Relaxed structures from a DFT study of Si on Ga's site in GaAs (F-43m)

They can include metastable forms, forms that only their symmetry keeps from distorting, and reference structures, such as a clean host or a free molecule. Many lattices were held, and may come from another functional. Learned potentials proposed many of the starting structures, and made any amorphous part.

A supercell with the defect (32 As, 31 Ga and 1 Si atoms, charge +1), relaxed in r2SCAN:
64
Lattice="0 0 -11.3358 11.3362 0 0 0 -11.3362 0" pbc="T T T"
Ga 8.499 -8.499 -11.31
Ga 5.666 -5.666 -11.333
Ga 2.835 -2.836 -11.305
Si 11.335 0.001 -11.335
As 1.386 -9.956 -9.95
As 7.075 -9.917 -9.919
As 4.24 -7.099 -9.92
As 9.916 -7.075 -9.918
As 1.422 -4.267 -9.914
As 7.098 -4.241 -9.92
As 4.266 -1.423 -9.915
As 9.955 -1.386 -9.95
Ga 8.503 -11.304 -8.504
Ga 5.662 -8.497 -8.499
Ga 11.305 -8.503 -8.504
Ga 2.84 -5.677 -8.495
Ga 8.497 -5.662 -8.499
Ga 0.031 -2.837 -8.5
Ga 5.677 -2.84 -8.495
Ga 2.837 -0.031 -8.501
As 4.24 -9.919 -7.096
As 9.918 -9.918 -7.073
As 1.415 -7.098 -7.095
As 7.084 -7.084 -7.085
As 4.254 -4.254 -7.082
As 9.919 -4.24 -7.095
As 1.424 -1.424 -7.072
As 7.098 -1.415 -7.095
Ga 2.837 -8.496 -5.674
Ga 8.496 -8.496 -5.665
Ga 0.002 -5.666 -5.669
Ga 5.668 -5.668 -5.668
Ga 2.841 -2.841 -5.659
Ga 8.496 -2.836 -5.674
Ga 0.002 -0.001 -5.671
Ga 5.666 -0.001 -5.669
As 1.417 -9.917 -4.262
As 4.251 -7.084 -4.253
As 7.083 -4.251 -4.253
As 9.918 -1.417 -4.263
As 7.094 -9.919 -4.242
As 9.918 -7.093 -4.242
As 1.415 -4.24 -4.237
As 4.24 -1.415 -4.237
Ga 2.831 -11.304 -2.833
Ga 0.026 -8.501 -2.837
Ga 5.671 -8.495 -2.84
Ga 2.837 -5.663 -2.839
Ga 8.495 -5.671 -2.84
Ga 5.662 -2.837 -2.839
Ga 11.305 -2.831 -2.833
Ga 8.501 -0.027 -2.837
As 9.954 -9.954 -1.382
As 4.264 -9.919 -1.419
As 1.418 -7.077 -1.42
As 7.092 -7.093 -1.417
As 9.918 -4.264 -1.418
As 4.24 -4.24 -1.417
As 1.384 -1.385 -1.379
As 7.077 -1.419 -1.42
Ga 2.832 -8.504 -0.031
Ga 0.001 -5.669 0
Ga 8.504 -2.833 -0.031
Ga 5.669 -0.001 -0.001

A supercell with the defect (32 As, 31 Ga and 1 Si atoms, charge +1), relaxed in PBEsol:
64
Lattice="0 0 -11.3358 11.3362 0 0 0 -11.3362 0" pbc="T T T"
Ga 8.5 -8.5 -11.309
Ga 5.666 -5.666 -11.333
Ga 2.835 -2.836 -11.306
Si 0 0 -11.334
As 1.389 -9.952 -9.946
As 7.074 -9.916 -9.919
As 4.241 -7.097 -9.92
As 9.916 -7.074 -9.919
As 1.422 -4.266 -9.915
As 7.097 -4.241 -9.92
As 4.266 -1.423 -9.916
As 9.952 -1.389 -9.946
Ga 8.503 -11.304 -8.504
Ga 5.664 -8.497 -8.499
Ga 11.304 -8.503 -8.503
Ga 2.841 -5.676 -8.495
Ga 8.497 -5.664 -8.499
Ga 0.031 -2.837 -8.5
Ga 5.676 -2.84 -8.495
Ga 2.837 -0.032 -8.501
As 4.24 -9.919 -7.096
As 9.917 -9.917 -7.072
As 1.415 -7.097 -7.095
As 7.083 -7.084 -7.085
As 4.253 -4.253 -7.083
As 9.918 -4.241 -7.096
As 1.424 -1.424 -7.072
As 7.097 -1.415 -7.096
Ga 2.837 -8.497 -5.673
Ga 8.496 -8.496 -5.664
Ga 0.002 -5.666 -5.669
Ga 5.668 -5.668 -5.668
Ga 2.841 -2.841 -5.659
Ga 8.497 -2.836 -5.673
Ga 0.002 -0.002 -5.671
Ga 5.666 -0.002 -5.669
As 1.417 -9.918 -4.264
As 4.251 -7.084 -4.253
As 7.084 -4.251 -4.253
As 9.917 -1.417 -4.264
As 7.093 -9.919 -4.242
As 9.918 -7.093 -4.242
As 1.415 -4.241 -4.238
As 4.241 -1.416 -4.238
Ga 2.832 -11.304 -2.833
Ga 0.027 -8.501 -2.836
Ga 5.671 -8.496 -2.839
Ga 2.836 -5.664 -2.838
Ga 8.496 -5.671 -2.839
Ga 5.664 -2.837 -2.838
Ga 11.304 -2.832 -2.833
Ga 8.501 -0.027 -2.836
As 9.951 -9.951 -1.385
As 4.264 -9.918 -1.419
As 1.417 -7.076 -1.419
As 7.092 -7.093 -1.418
As 9.918 -4.264 -1.418
As 4.24 -4.241 -1.418
As 1.388 -1.388 -1.385
As 7.075 -1.418 -1.42
Ga 2.833 -8.504 -0.031
Ga 0.001 -5.668 0
Ga 8.504 -2.832 -0.031
Ga 5.668 -0.001 0

A supercell with the defect (32 As, 31 Ga and 1 Si atoms, charge +1), relaxed in RPBE:
64
Lattice="0 0 -11.3358 11.3362 0 0 0 -11.3362 0" pbc="T T T"
Ga 8.502 -8.502 -11.31
Ga 5.666 -5.666 -11.333
Ga 2.833 -2.834 -11.306
As 1.383 -9.957 -9.952
As 9.957 -1.383 -9.952
As 7.073 -9.916 -9.92
As 4.24 -7.099 -9.921
As 9.916 -7.074 -9.919
As 1.422 -4.267 -9.915
As 7.099 -4.24 -9.92
As 4.266 -1.423 -9.915
Ga 8.504 -11.304 -8.507
Ga 5.663 -8.497 -8.499
Ga 11.304 -8.505 -8.506
Ga 2.84 -5.677 -8.495
Ga 8.497 -5.663 -8.499
Ga 0.03 -2.834 -8.503
Ga 5.677 -2.84 -8.495
Ga 2.834 -0.031 -8.503
As 4.239 -9.92 -7.097
As 9.918 -9.918 -7.072
As 1.414 -7.099 -7.096
As 7.084 -7.084 -7.085
As 4.253 -4.254 -7.082
As 9.919 -4.239 -7.096
As 1.424 -1.424 -7.072
As 7.098 -1.414 -7.096
Ga 2.837 -8.497 -5.673
Ga 8.496 -8.497 -5.664
Ga 0.002 -5.666 -5.669
Ga 5.668 -5.668 -5.668
Ga 2.841 -2.842 -5.658
Ga 8.497 -2.836 -5.673
Ga 0.002 -0.002 -5.672
Ga 5.666 -0.002 -5.669
As 1.416 -9.918 -4.264
As 4.251 -7.084 -4.252
As 7.084 -4.251 -4.252
As 9.917 -1.417 -4.264
As 7.094 -9.92 -4.241
As 9.919 -7.094 -4.241
As 1.414 -4.24 -4.236
As 4.24 -1.415 -4.237
Ga 2.829 -11.304 -2.831
Ga 0.026 -8.503 -2.835
Ga 5.671 -8.496 -2.839
Ga 2.837 -5.663 -2.839
Ga 8.496 -5.671 -2.839
Ga 5.663 -2.837 -2.839
Ga 11.304 -2.829 -2.831
Ga 8.503 -0.026 -2.834
As 9.956 -9.956 -1.38
As 4.264 -9.918 -1.418
As 1.417 -7.076 -1.419
As 7.094 -7.094 -1.416
As 9.918 -4.265 -1.418
As 4.24 -4.24 -1.417
As 1.383 -1.383 -1.379
As 7.075 -1.418 -1.42
Ga 2.83 -8.505 -0.03
Ga 0.001 -5.668 0
Ga 8.505 -2.83 -0.031
Si 0 0 0.001
Ga 5.667 -0.001 0
